Relaxed structures from a DFT study of these cases:
- bis(2,4-dimethylpentadienyl)ruthenium adsorbed on a full inhibitor layer of bis(dimethylamino)dimethylsilane (bound by SiMe2(NMe2)2 + H* → SiC4H12N* + C2H7N; 2.1 per nm²) on amorphous SiO2 with 4.1 OH per nm²
- the reaction O-H* + Ru(dmpd)2 → O-Ru(dmpd)* + Hdmpd (Ru(dmpd)2 = bis(2,4-dimethylpentadienyl)ruthenium) at a full inhibitor layer of bis(dimethylamino)dimethylsilane (bound by SiMe2(NMe2)2 + H* → SiC4H12N* + C2H7N; 2.1 per nm²) on amorphous SiO2 with 4.1 OH per nm²
- the reaction O-[C4H12NSi]* + Ru(dmpd)2 → O-Ru(dmpd)* + [C4H12NSi]dmpd (Ru(dmpd)2 = bis(2,4-dimethylpentadienyl)ruthenium) at a full inhibitor layer of bis(dimethylamino)dimethylsilane (bound by SiMe2(NMe2)2 + H* → SiC4H12N* + C2H7N; 2.1 per nm²) on amorphous SiO2 with 4.1 OH per nm²
- bis(2,4-dimethylpentadienyl)ruthenium adsorbed on a full inhibitor layer of bis(dimethylamino)dimethylsilane (bound by SiMe2(NMe2)2 + H* → SiC4H12N* + C2H7N; 2.1 per nm²), less one molecule per cell, on amorphous SiO2 with 4.1 OH per nm²
- the reaction O-H* + Ru(dmpd)2 → O-Ru(dmpd)* + Hdmpd (Ru(dmpd)2 = bis(2,4-dimethylpentadienyl)ruthenium) at a full inhibitor layer of bis(dimethylamino)dimethylsilane (bound by SiMe2(NMe2)2 + H* → SiC4H12N* + C2H7N; 2.1 per nm²), less one molecule per cell, on amorphous SiO2 with 4.1 OH per nm²
- the reaction O-[C4H12NSi]* + Ru(dmpd)2 → O-Ru(dmpd)* + [C4H12NSi]dmpd (Ru(dmpd)2 = bis(2,4-dimethylpentadienyl)ruthenium) at a full inhibitor layer of bis(dimethylamino)dimethylsilane (bound by SiMe2(NMe2)2 + H* → SiC4H12N* + C2H7N; 2.1 per nm²), less one molecule per cell, on amorphous SiO2 with 4.1 OH per nm²

They can include metastable forms and reference structures, such as a clean host or a free molecule. Learned potentials proposed many of the starting structures, and made any amorphous part.

A slab (C26H67N3O60RuSi32), relaxed in r2SCAN+rVV10 with the first 34 atoms held:
189
Lattice="12.0481 0 0 -0.1842 12.0409 0 0 0 30" pbc="T T F"
H 6.495 8.504 6
H 1.397 2.37 6.221
H 5.891 4.253 6.189
H 11.44 11.547 6.236
O 0.269 11.591 6.618
O 0.771 2.226 6.933
O 8.161 3.645 7.092
H 10.633 4.226 7.212
Si 6.606 3.958 7.436
Si 6.571 8.685 7.449
Si 0.771 0.764 7.654
O 7.192 10.182 7.744
H 2.94 4.14 7.884
Si 9.444 3.98 8.027
O 5.941 2.668 8.148
O 7.549 7.546 8.092
O 5.076 8.57 8.086
O 2.237 0.405 8.21
O 6.488 5.182 8.481
O 9.145 0.083 8.704
O 11.695 0.874 8.784
O 9.067 5.368 8.81
O 3.884 10.753 8.875
O 9.703 2.679 8.951
Si 7.654 6.183 8.968
Si 7.948 10.878 9.001
Si 3.326 0.06 9.346
Si 10.2 1.178 9.301
Si 4.285 9.267 9.312
O 8.806 9.659 9.647
O 2.968 8.441 9.835
O 6.863 11.426 10.101
O 5.329 9.28 10.562
O 2.308 11.819 10.685
Si 2.985 4.296 9.331
O 2.932 5.886 9.516
O 4.472 1.168 9.663
Si 5.364 2.526 9.684
O 4.359 3.751 9.983
O 1.758 3.573 10.114
O 7.321 6.468 10.517
Si 2.81 7.039 10.61
O 10.334 1.105 10.902
O 6.492 2.653 10.87
Si 9.192 9.488 11.214
O 1.374 6.843 11.363
O 10.676 10.044 11.422
Si 1.293 3.32 11.647
O 11.724 3.267 11.612
O 4.112 7.035 11.599
Si 7.102 11.5 11.702
O 9.025 3.175 11.809
O 9.016 7.981 11.751
Si 10.431 2.351 11.946
Si 4.977 8.392 11.909
O 7.932 0.874 12.043
Si 7.686 7.068 11.965
Si 2.012 0.335 12.118
Si 7.585 2.448 12.079
O 8.18 10.375 12.112
O 2.014 1.964 12.198
O 0.302 11.916 12.285
O 6.41 7.939 12.513
O 1.741 4.597 12.583
Si 11.487 10.629 12.684
O 5.847 11.302 12.701
Si 1.171 6.106 12.81
O 3.975 9.278 12.818
O 8.027 5.905 13.015
O 0.459 9.415 13.028
O 2.749 11.651 13.235
O 10.696 1.759 13.415
O 7.155 2.741 13.619
O 11.766 5.996 13.553
O 1.929 7.176 13.796
Si 3.366 10.31 13.902
O 10.47 11.146 13.858
Si 1.153 8.562 14.211
Si 5.931 11.298 14.349
H 7.93 10.301 14.429
Si 10.29 0.601 14.458
H 1.82 3.42 14.528
Si 8.507 5.723 14.556
H 4.362 7.408 14.6
H 4.483 4.671 14.726
O 8.717 0.78 14.753
O 9.204 4.29 14.826
O 2.27 9.542 14.825
O 6.167 0.758 14.894
H 3.536 1.826 14.855
O 9.659 6.847 14.866
O 7.088 10.303 14.897
O 4.534 10.729 14.916
Si 7.42 1.788 14.972
Si 11.253 6.655 14.978
H 0.157 3.12 15.058
O -0.092 8.129 15.149
H 5.747 8.371 15.15
C 1.208 3.019 15.335
H 8.724 3.759 15.496
O 7.273 5.965 15.538
C 4.986 7.656 15.46
N 1.569 1.624 15.565
O 11.088 0.796 15.837
C 2.999 1.497 15.75
C 4.754 4.641 15.787
H 3.283 0.465 15.943
H 5.322 3.729 15.966
H 1.389 3.649 16.22
Si 5.775 6.138 16.159
H 4.342 8.159 16.185
O 7.511 2.573 16.348
O 11.697 5.876 16.33
H 3.821 4.599 16.355
H 0.298 10.374 16.385
Si 0.487 0.79 16.612
H 3.354 2.122 16.586
H 2.407 7.129 16.797
H 1.898 10.918 16.883
H 10.316 8.418 17.032
C 0.83 11.097 17.004
H 6.112 11.456 17.057
H 9.427 1.336 17.217
H 9.838 3.149 17.244
H 1.419 8.546 17.152
H 5.044 0.712 17.251
H 8.814 4.588 17.309
C 1.694 7.556 17.507
C 5.891 0.203 17.68
H 4.811 2.435 17.733
H 8.077 6.988 17.679
H 6.923 8.335 17.738
H 8.857 11.662 17.678
Si 0.234 6.438 17.783
C 9.453 3.926 17.893
N 6.077 6.373 17.867
C 9.051 0.668 17.969
H 0.576 10.886 18.046
H 11.839 2.648 18.111
C 7.146 7.329 18.13
C 10.429 8.463 18.115
C 0.285 1.687 18.231
H 10.289 4.543 18.233
H 1.554 4.42 18.272
H 5.439 4.001 18.424
H 11.036 9.349 18.356
Ru 7.233 1.731 18.477
C 5.373 2.922 18.509
H 4.105 5.961 18.471
H 2.218 7.685 18.458
H 9.433 8.622 18.544
N 11.005 7.238 18.648
H 4.538 7.674 18.577
H 1.274 1.869 18.664
C 4.923 6.648 18.7
C 0.874 5.052 18.849
H 11.758 1.1 18.948
H 7.064 10.258 18.88
C 8.7 3.47 19.1
C 5.847 12.016 19.064
H 7.308 7.421 19.211
C 9.125 0.964 19.341
H 0.119 4.405 19.294
H 7.333 5.1 19.361
H 5.46 9.987 19.523
C 6.311 10.674 19.549
H 1.46 5.492 19.661
C 8.893 2.288 19.829
C 5.53 2.383 19.795
H 5.181 6.522 19.761
C 8.188 4.655 19.877
H 8.964 5.427 19.914
H 8.991 10.935 19.95
C 5.846 1.011 20.021
C 11.051 7.29 20.097
C 9.169 11.927 20.36
H 11.401 6.346 20.515
H 10.046 7.478 20.495
H 11.703 8.096 20.476
H 6.702 10.695 20.566
H 5.637 4.312 20.744
H 10.221 11.968 20.663
H 8.681 2.335 20.897
H 7.906 4.399 20.897
H 6.091 0.754 21.05
C 5.49 3.268 21.008
H 8.752 0.023 21.261
H 4.49 3.178 21.446
H 6.212 2.979 21.772

A slab (C19H55N3O60RuSi32), relaxed in r2SCAN+rVV10 with the first 34 atoms held:
170
Lattice="12.0481 0 0 -0.1842 12.0409 0 0 0 30" pbc="T T F"
H 6.495 8.504 6
H 1.397 2.37 6.221
H 5.891 4.253 6.189
H 11.44 11.547 6.236
O 0.269 11.591 6.618
O 0.771 2.226 6.933
O 8.161 3.645 7.092
H 10.633 4.226 7.212
Si 6.606 3.958 7.436
Si 6.571 8.685 7.449
Si 0.771 0.764 7.654
O 7.192 10.182 7.744
H 2.94 4.14 7.884
Si 9.444 3.98 8.027
O 5.941 2.668 8.148
O 7.549 7.546 8.092
O 5.076 8.57 8.086
O 2.237 0.405 8.21
O 6.488 5.182 8.481
O 9.145 0.083 8.704
O 11.695 0.874 8.784
O 9.067 5.368 8.81
O 3.884 10.753 8.875
O 9.703 2.679 8.951
Si 7.654 6.183 8.968
Si 7.948 10.878 9.001
Si 3.326 0.06 9.346
Si 10.2 1.178 9.301
Si 4.285 9.267 9.312
O 8.806 9.659 9.647
O 2.968 8.441 9.835
O 6.863 11.426 10.101
O 5.329 9.28 10.562
O 2.308 11.819 10.685
Si 2.994 4.31 9.335
O 2.974 5.902 9.513
O 4.471 1.168 9.665
Si 5.357 2.527 9.668
O 4.363 3.752 9.982
O 1.777 3.613 10.153
O 7.312 6.47 10.516
Si 2.827 7.041 10.619
O 6.52 2.673 10.807
O 10.368 1.11 10.898
Si 9.197 9.482 11.214
O 1.402 6.808 11.378
O 10.691 10.011 11.43
O 11.742 3.286 11.613
O 4.115 7.061 11.623
Si 1.309 3.333 11.68
O 9.011 7.976 11.744
Si 7.12 11.512 11.703
O 9.062 3.191 11.776
Si 10.461 2.358 11.937
Si 4.981 8.417 11.927
O 7.977 0.892 11.955
Si 7.621 2.459 11.984
Si 7.673 7.077 11.964
Si 2.014 0.323 12.12
O 8.191 10.381 12.112
O 2.002 1.951 12.203
O 0.315 11.875 12.295
O 6.418 7.971 12.516
O 1.737 4.575 12.667
Si 11.502 10.586 12.696
Si 1.188 6.103 12.84
O 5.896 11.377 12.757
O 4.013 9.318 12.857
O 7.978 5.92 13.026
O 0.453 9.372 13.082
O 2.74 11.666 13.264
O 10.731 1.754 13.403
O 7.139 2.737 13.51
O 11.761 6.046 13.531
O 1.956 7.17 13.82
Si 3.375 10.333 13.945
O 10.488 11.123 13.859
Si 1.173 8.54 14.271
Si 10.304 0.582 14.424
Si 5.944 11.338 14.41
Si 8.535 5.756 14.545
H 4.513 7.152 14.542
H 7.904 10.269 14.483
O 8.709 0.738 14.613
H 2.046 2.706 14.702
O 9.339 4.364 14.714
Si 7.474 1.802 14.822
O 9.641 6.941 14.806
H 4.921 4.154 14.928
O 2.286 9.543 14.862
O 6.212 0.799 14.993
Si 11.223 6.66 14.967
O 7.068 10.312 14.959
O 4.529 10.796 14.956
H 0.326 2.913 15.1
O -0.038 8.081 15.239
H 5.652 8.263 15.331
H 8.948 3.782 15.394
C 1.331 2.849 15.52
C 4.966 7.43 15.497
O 7.346 5.889 15.6
O 11.038 0.796 15.825
H 1.559 3.822 15.979
C 4.89 4.424 15.989
O 7.763 2.684 16.119
H 4.157 7.787 16.14
H 3.515 1.509 16.239
H 3.836 4.547 16.254
O 11.546 5.763 16.267
Si 5.85 5.988 16.255
N 1.432 1.76 16.472
H 5.3 3.589 16.561
H 1.505 10.844 16.622
H -0.146 10.33 16.946
Si 0.157 0.737 16.977
C 2.762 1.618 17.03
H 2.319 6.602 16.998
H 10.474 8.348 17.231
C 0.624 11.053 17.226
H 5.992 0.133 17.417
H 1.428 8.071 17.4
H 3.047 2.495 17.633
H 2.822 0.737 17.672
H 8.084 6.949 17.725
C 1.611 7.039 17.707
Si 0.034 6.051 17.807
H 7.736 10.784 17.806
Ru 7.77 2.096 18.013
H 0.821 3.712 18.002
N 6.141 6.214 17.95
C 6.207 0.773 18.27
C 10.481 8.236 18.316
H 0.877 10.866 18.273
H 10.606 2.032 18.386
C 7.225 7.07 18.382
H 6.946 8.136 18.401
C 11.301 1.202 18.545
H 4.213 5.6 18.503
H 5.316 1.225 18.693
C 0.332 4.432 18.66
N 10.859 6.888 18.707
H 2.097 7.066 18.686
H 9.474 8.465 18.678
H 11.161 8.995 18.732
C 5 6.28 18.838
H 10.713 0.342 18.876
H 4.567 7.291 18.903
C 7.763 11.053 18.866
H 11.441 3.985 18.987
C 7.309 0.352 19.091
H 6.727 4.31 19.061
H 8.795 11.016 19.216
C 6.633 3.247 19.282
H 11.98 1.478 19.356
H 5.602 2.924 19.39
H 7.539 6.797 19.4
H 7.197 10.285 19.403
H 0.964 4.564 19.542
H 5.287 5.98 19.855
C 7.922 1.26 20.007
C 7.699 2.663 20.048
H 8.917 4.423 20.061
C 10.787 6.741 20.149
H 8.841 0.913 20.47
H 11.051 5.73 20.456
H 9.766 6.942 20.497
C 8.743 3.539 20.681
H 11.452 7.444 20.678
H 9.691 3.017 20.821
H 8.399 3.897 21.656

A slab (C26H67N3O60RuSi32), relaxed in r2SCAN+rVV10 with the first 34 atoms held:
189
Lattice="12.0481 0 0 -0.1842 12.0409 0 0 0 30" pbc="T T F"
H 6.495 8.504 6
H 1.397 2.37 6.221
H 5.891 4.253 6.189
H 11.44 11.547 6.235
O 0.269 11.591 6.618
O 0.771 2.226 6.933
O 8.161 3.645 7.092
H 10.633 4.226 7.212
Si 6.606 3.958 7.436
Si 6.571 8.685 7.449
Si 0.771 0.764 7.654
O 7.192 10.182 7.744
H 2.94 4.14 7.884
Si 9.444 3.98 8.027
O 5.941 2.668 8.148
O 7.549 7.546 8.092
O 5.076 8.57 8.086
O 2.237 0.405 8.21
O 6.488 5.182 8.481
O 9.145 0.083 8.704
O 11.695 0.874 8.784
O 9.067 5.368 8.81
O 3.884 10.753 8.875
O 9.703 2.679 8.951
Si 7.654 6.183 8.968
Si 7.948 10.878 9.001
Si 3.326 0.06 9.346
Si 10.2 1.178 9.301
Si 4.285 9.267 9.312
O 8.806 9.659 9.647
O 2.968 8.441 9.835
O 6.863 11.426 10.101
O 5.329 9.28 10.562
O 2.308 11.819 10.685
Si 2.988 4.305 9.329
O 2.996 5.899 9.487
O 4.477 1.159 9.661
Si 5.354 2.522 9.66
O 4.347 3.733 9.99
O 1.746 3.636 10.129
O 7.334 6.46 10.527
Si 2.832 7.033 10.592
O 6.548 2.669 10.757
O 10.35 1.098 10.909
Si 9.171 9.504 11.231
O 1.388 6.825 11.312
O 10.626 10.101 11.502
O 11.745 3.232 11.645
O 4.113 7.045 11.605
Si 1.306 3.332 11.662
Si 7.074 11.523 11.696
O 9.071 3.158 11.808
O 9.005 7.992 11.771
Si 4.974 8.401 11.917
O 7.943 0.886 11.994
Si 10.465 2.306 12.005
Si 7.611 2.461 11.965
Si 7.678 7.072 11.976
Si 2.011 0.335 12.114
O 2.059 1.967 12.149
O 8.113 10.362 12.119
O 0.293 11.958 12.312
O 6.406 7.945 12.521
O 1.718 4.606 12.621
O 5.804 11.399 12.689
Si 1.156 6.129 12.768
Si 11.443 10.703 12.763
O 4.01 9.29 12.859
O 7.982 5.924 13.062
O 0.433 9.486 13.08
O 2.728 11.652 13.255
O 7.025 2.802 13.438
O 11.706 6.107 13.414
O 10.741 1.755 13.492
O 1.9 7.2 13.763
Si 3.366 10.32 13.932
O 10.454 11.223 13.948
H 3.752 2.313 14.125
H 7.815 10.232 14.109
Si 1.139 8.587 14.217
H 1.065 2.267 14.264
Si 5.913 11.348 14.339
O 9.389 4.231 14.49
Si 8.602 5.652 14.529
Si 10.26 0.671 14.633
O 8.652 0.952 14.656
Si 7.353 1.9 14.772
O 2.292 9.514 14.846
O 7.103 10.332 14.756
O 6.169 0.798 14.928
Si 11.265 6.678 14.897
O 9.66 6.837 14.901
H 5.42 7.727 14.939
O 4.535 10.764 14.939
H 3.609 3.868 14.953
C 3.657 2.78 15.113
H 1.21 3.826 15.086
C 1.235 2.739 15.234
O -0.092 8.131 15.162
H 9.902 3.969 15.262
H 4.604 6.204 15.27
H 4.562 2.553 15.674
O 7.462 5.6 15.674
C 5.089 7.061 15.741
N 2.487 2.328 15.831
H 0.391 2.451 15.861
H 7.314 3.793 15.968
O 10.864 0.823 16.087
O 7.3 2.829 16.088
O 11.754 5.731 16.111
H 0.797 11.674 16.118
H 7.793 8.636 16.243
H 2.721 5.757 16.33
H 4.35 7.601 16.336
Si 6.589 6.587 16.721
H 2.306 10.937 16.707
H 7.967 11.048 16.709
H 9.475 9.986 16.844
C 1.526 11.663 16.931
H 4.827 0.647 17.098
H 7.525 0.658 17.093
H 2.39 4.205 17.092
H 11.273 10.078 17.076
Si 2.447 1.309 17.208
H 5.041 4.289 17.18
C 2.322 5.282 17.231
C 7.61 8.064 17.154
H 1.621 8.288 17.188
C 7.983 11.88 17.398
H 10.788 2.782 17.45
Si 0.64 5.991 17.466
C 10.291 10.297 17.477
H 8.577 7.806 17.59
C 0.908 7.79 17.848
H -0.018 8.358 17.826
H 7.086 8.729 17.846
H 0.994 11.32 17.82
C 4.181 1.095 17.857
H 9.899 5.69 17.915
Ru 10.091 0.336 18.014
H 0.664 2.882 18.02
H 9.052 3.001 17.988
H 2.979 5.586 18.049
C 10.006 2.504 18.143
C 5.539 4.449 18.138
H 4.634 2.036 18.171
N 6.255 5.706 18.153
H 6.217 3.6 18.304
C 1.386 2.228 18.508
H 4.171 0.425 18.719
N 11.783 5.275 18.749
C 8.002 11.711 18.819
H 4.77 4.424 18.922
C 10.392 5.658 18.889
H 1.313 7.841 18.865
C 10.163 10.371 18.881
H 2.12 2.885 18.996
H 6.801 1.264 19.231
C 10.27 2.01 19.434
C 6.878 5.951 19.435
H 10.267 6.645 19.371
H 7.451 6.876 19.427
H 0.202 10.142 19.37
H 9.86 4.925 19.501
C 9.023 10.981 19.478
C 7.109 0.305 19.646
C 0.757 1.405 19.56
H 6.049 11.692 19.591
H 7.556 5.132 19.717
C 11.271 9.961 19.811
H 2.01 11.854 19.795
C 11.488 1.369 19.91
H 1.441 4.91 19.915
C 0.376 5.112 20.038
H 11.201 8.885 19.997
H 8.32 2.599 20.163
H 6.118 6.029 20.226
C 1.717 0.6 20.388
C 9.302 2.327 20.545
H -0.06 4.263 20.579
H 9.036 11.062 20.563
H 7.376 0.422 20.695
H 2.529 1.24 20.749
H 0.273 6.006 20.676
H 11.286 0.777 20.802
H 11.213 10.476 20.769
H 9.689 3.187 21.102
H 1.234 0.131 21.245
H 9.2 1.508 21.26

A slab (C15H44N2O60RuSi31), relaxed in r2SCAN+rVV10 with the first 34 atoms held:
153
Lattice="12.0481 0 0 -0.1842 12.0409 0 0 0 30" pbc="T T F"
H 6.495 8.504 6
H 1.397 2.37 6.221
H 5.891 4.253 6.189
H 11.44 11.547 6.235
O 0.269 11.591 6.618
O 0.771 2.226 6.933
O 8.161 3.645 7.092
H 10.633 4.226 7.212
Si 6.606 3.958 7.436
Si 6.571 8.685 7.449
Si 0.771 0.764 7.654
O 7.192 10.182 7.744
H 2.94 4.14 7.884
Si 9.444 3.98 8.027
O 5.941 2.668 8.148
O 7.549 7.546 8.092
O 5.076 8.57 8.086
O 2.237 0.405 8.21
O 6.488 5.182 8.481
O 9.145 0.083 8.704
O 11.695 0.874 8.784
O 9.067 5.368 8.81
O 3.884 10.753 8.875
O 9.703 2.679 8.951
Si 7.654 6.183 8.968
Si 7.948 10.878 9.001
Si 3.326 0.06 9.346
Si 10.2 1.178 9.301
Si 4.285 9.267 9.312
O 8.806 9.659 9.647
O 2.968 8.441 9.835
O 6.863 11.426 10.101
O 5.329 9.28 10.562
O 2.308 11.819 10.685
Si 3.014 4.296 9.329
O 3.04 5.893 9.45
O 4.472 1.16 9.659
Si 5.361 2.513 9.662
O 4.375 3.738 9.991
O 1.796 3.618 10.158
O 7.311 6.46 10.52
Si 2.866 7.018 10.562
O 6.534 2.631 10.781
O 10.346 1.092 10.902
O 1.415 6.79 11.249
Si 9.18 9.479 11.222
O 11.72 3.272 11.549
O 10.66 10.018 11.496
O 4.134 7.033 11.585
Si 1.284 3.315 11.668
Si 7.09 11.5 11.707
O 9.038 3.167 11.762
O 9.001 7.968 11.75
Si 10.447 2.351 11.931
Si 4.975 8.398 11.919
O 7.949 0.869 12.029
Si 7.6 2.442 11.987
Si 7.667 7.068 11.967
Si 1.999 0.293 12.133
O 8.146 10.353 12.109
O 1.961 1.929 12.214
O 0.312 11.824 12.337
O 6.408 7.951 12.522
O 1.667 4.583 12.65
Si 1.152 6.133 12.705
O 5.846 11.352 12.734
Si 11.407 10.621 12.794
O 3.993 9.257 12.871
O 7.974 5.917 13.041
O 11.667 6.21 13.245
O 0.25 9.37 13.318
O 2.731 11.61 13.265
O 10.754 1.809 13.408
O 7.05 2.789 13.472
O 1.92 7.168 13.715
O 10.36 11.241 13.876
Si 3.363 10.282 13.96
Si 1.139 8.478 14.329
H 7.949 10.378 14.422
Si 5.93 11.335 14.389
Si 10.292 0.713 14.514
O 9.312 4.168 14.479
Si 8.578 5.616 14.507
O 8.707 0.987 14.736
Si 7.371 1.904 14.825
Si 11.282 6.505 14.815
H 4.5 6.316 14.949
O 9.689 6.754 14.909
O 2.276 9.482 14.883
O 7.111 10.347 14.898
O 4.543 10.732 14.949
O 6.192 0.796 14.955
H 10.106 4.065 15.02
H 5.412 7.823 14.976
H 2.184 3.604 15.273
O 0.06 7.814 15.361
O 7.405 5.581 15.605
C 4.975 7.045 15.608
H 0.973 2.382 15.697
O 11.675 5.201 15.671
O 11.121 0.923 15.863
H 7.349 3.777 16.032
C 1.604 3.18 16.097
H 10.599 9.771 16.133
O 7.311 2.815 16.152
H 4.203 7.519 16.219
H 4.097 4.624 16.594
Si 6.335 6.34 16.647
H 8.897 10.011 16.696
H 2.314 2.738 16.8
H 7.47 8.473 16.796
Si 0.548 4.493 16.855
H 2.203 6.335 16.938
C 9.946 10.18 16.9
H 5.055 3.26 17.193
C 4.675 4.259 17.442
H 7.789 11.342 17.352
Ru 10.542 0.065 17.544
C 7.293 7.67 17.515
C 1.504 5.879 17.645
H 0.348 9.364 17.617
H 8.03 1.065 17.764
N 5.747 5.183 17.762
C 8.5 0.089 17.88
N 11.445 3.786 17.921
H 10.202 5.478 17.856
H 8.268 7.336 17.876
H 9.348 3.941 18.038
H 0.828 6.667 17.986
H 0.388 1.958 18.143
C 10.482 10.123 18.232
H 3.992 4.16 18.295
C 10.251 4.496 18.332
H 10.634 1.917 18.372
H 6.738 8.092 18.354
C 11.58 2.504 18.537
H 2.079 5.531 18.505
C 11.767 9.393 18.507
H 6.959 3.756 18.753
H 11.541 8.354 18.771
C 6.516 4.751 18.911
H 7.323 5.454 19.125
C 8.949 11.909 19.15
H 0.281 9.836 19.33
C 9.913 10.881 19.299
H 10.217 4.645 19.42
H 11.669 2.56 19.632
H 5.878 4.691 19.803
H 8.721 1.835 19.91
H 10.461 10.869 20.238
C 8.929 0.831 20.286
H 8.059 0.525 20.874
H 9.791 0.877 20.954

A molecule (C11H23NSi), relaxed in r2SCAN+rVV10:
36
C11H23NSi
Si 0.95 -1.119 0.098
C 2.441 -1.911 0.907
H 2.497 -2.976 0.673
H 3.371 -1.448 0.567
H 2.406 -1.804 1.995
C -0.603 -2.019 0.601
H -1.499 -1.543 0.198
H -0.697 -2.018 1.689
H -0.584 -3.061 0.275
C 2.123 -0.395 -2.279
N 1.089 -1.163 -1.619
C 0.166 -1.776 -2.545
H 2.803 0.049 -1.549
H 2.723 -1.024 -2.95
H 1.701 0.423 -2.88
H -0.327 -1.027 -3.183
H -0.612 -2.322 -2.014
H 0.68 -2.483 -3.211
C 0.903 0.706 0.677
C -0.215 0.994 1.615
C 0.082 0.706 3.057
C -1.427 1.472 1.263
C -1.93 1.858 -0.052
C -2.986 2.93 -0.013
C -1.551 1.327 -1.226
H 1.857 0.924 1.17
H 0.83 1.328 -0.22
H 0.398 -0.334 3.192
H 0.914 1.325 3.408
H -0.78 0.887 3.697
H -2.12 1.665 2.079
H -3.355 3.168 -1.01
H -2.596 3.844 0.443
H -3.833 2.611 0.601
H -0.838 0.518 -1.303
H -1.981 1.689 -2.152

A slab (C22H56N2O60RuSi31), relaxed in r2SCAN+rVV10 with the first 34 atoms held:
172
Lattice="12.0481 0 0 -0.1842 12.0409 0 0 0 30" pbc="T T F"
H 6.495 8.504 6
H 1.397 2.37 6.221
H 5.891 4.253 6.189
H 11.44 11.547 6.236
O 0.269 11.591 6.618
O 0.771 2.226 6.933
O 8.161 3.645 7.092
H 10.633 4.226 7.212
Si 6.606 3.958 7.436
Si 6.571 8.685 7.449
Si 0.771 0.764 7.654
O 7.192 10.182 7.744
H 2.94 4.14 7.884
Si 9.444 3.98 8.027
O 5.941 2.668 8.148
O 7.549 7.546 8.092
O 5.076 8.57 8.086
O 2.237 0.405 8.21
O 6.488 5.182 8.481
O 9.145 0.083 8.704
O 11.695 0.874 8.784
O 9.067 5.368 8.81
O 3.884 10.753 8.875
O 9.703 2.679 8.951
Si 7.654 6.183 8.968
Si 7.948 10.878 9.001
Si 3.326 0.06 9.346
Si 10.2 1.178 9.301
Si 4.285 9.267 9.312
O 8.806 9.659 9.647
O 2.968 8.441 9.835
O 6.863 11.426 10.101
O 5.329 9.28 10.562
O 2.308 11.819 10.685
Si 3.02 4.293 9.33
O 3.01 5.887 9.473
O 4.474 1.163 9.661
Si 5.367 2.513 9.664
O 4.39 3.747 9.992
O 1.811 3.574 10.138
O 7.312 6.457 10.523
Si 2.846 7.024 10.576
O 6.558 2.628 10.775
O 10.34 1.076 10.899
Si 9.18 9.481 11.226
O 1.398 6.805 11.276
O 11.74 3.256 11.533
O 10.649 10.029 11.529
O 4.127 7.037 11.585
Si 1.31 3.304 11.657
O 8.998 7.968 11.742
Si 7.082 11.494 11.706
O 9.065 3.157 11.844
Si 10.489 2.319 11.924
Si 4.962 8.406 11.92
O 7.967 0.855 12.026
Si 7.599 2.418 11.998
Si 7.654 7.086 11.967
Si 2 0.28 12.14
O 8.133 10.345 12.111
O 1.966 1.917 12.215
O 0.312 11.812 12.348
O 6.396 7.969 12.522
O 1.706 4.581 12.609
Si 1.163 6.12 12.733
O 5.829 11.371 12.718
Si 11.409 10.613 12.833
O 3.983 9.258 12.874
O 7.935 5.962 13.072
O 11.701 6.113 13.331
O 2.73 11.603 13.272
O 10.779 1.806 13.407
O 0.239 9.356 13.351
O 7.055 2.773 13.478
H 9.299 3.868 13.572
O 1.928 7.171 13.726
H 4.989 5.862 13.894
O 10.374 11.253 13.922
Si 3.359 10.275 13.974
H 7.935 10.328 14.285
Si 1.133 8.463 14.365
Si 5.936 11.332 14.377
Si 10.316 0.729 14.535
O 9.287 4.215 14.474
Si 8.555 5.664 14.541
H 4.792 4.291 14.664
O 8.745 1.041 14.77
H 1.02 2.709 14.843
C 4.727 5.369 14.833
O 7.147 10.367 14.838
Si 7.371 1.904 14.854
Si 11.29 6.445 14.899
O 9.703 6.759 14.918
O 2.279 9.473 14.896
O 4.552 10.73 14.945
O 6.206 0.787 14.954
H 3.689 5.63 15.05
H 2.383 3.804 15.097
O 0.074 7.778 15.391
C 1.635 3.195 15.605
H 6.171 8.323 15.603
O 7.44 5.616 15.69
O 11.662 5.214 15.842
O 11.193 0.862 15.858
H 2.159 2.405 16.147
H 7.467 3.75 16.118
O 7.258 2.807 16.17
Si 5.861 5.94 16.182
H 11.249 1.729 16.376
C 5.772 7.767 16.454
H 4.736 8.082 16.604
Si 0.536 4.183 16.722
H 4.1 3.773 16.905
H 9.69 4.043 17.092
H 8.179 10.668 17.215
H 6.338 8.082 17.334
H 10.54 10.565 17.321
H 8.868 7.955 17.445
H 8.215 0.367 17.479
N 11.49 3.027 17.463
H 2.153 5.877 17.516
N 5.59 5.065 17.622
H 10.598 7.635 17.618
H 0.32 9.143 17.608
H 5.388 2.966 17.809
C 4.775 3.874 17.754
C 10.164 3.477 17.892
H 9.433 6.354 17.939
H 1.457 10.454 17.923
C 1.424 5.211 17.988
C 9.614 7.429 18.044
C 8.132 11.44 17.984
H 9.536 2.608 18.113
H 1.078 1.912 18.211
C 10.569 10.929 18.344
C 0.734 9.779 18.392
C 0.083 2.235 18.524
H 0.704 5.835 18.525
H 7.078 6.157 18.633
H 7.227 11.294 18.576
H 11.541 1.339 18.72
H 4.168 3.933 18.665
H 1.959 4.607 18.722
H 10.21 4.101 18.795
C 6.471 5.26 18.759
H 7.155 4.408 18.889
C 9.348 11.454 18.869
H 1.282 9.158 19.101
C 11.728 10.596 19.093
H 7.512 8.376 19.36
H 0.177 2.803 19.458
C 9.587 7.834 19.492
H 5.898 5.371 19.688
H 11.689 7.579 19.746
C 8.364 8.338 20.035
Ru 9.98 9.843 20.182
C 9.263 11.912 20.215
C 10.771 7.805 20.282
H 6.399 10.008 20.525
C 11.86 10.877 20.492
H 8.443 0.089 20.569
H 10.201 0.518 20.64
H 11.688 11.866 20.891
H 0.631 10.358 20.982
C 8.223 9.071 21.244
H 10.757 7.431 21.295
C 6.915 9.786 21.46
H 7.067 10.714 22.01
H 6.257 9.155 22.066
C 9.301 9.281 22.164
H 9.887 8.459 22.545
H 9.117 10.055 22.903
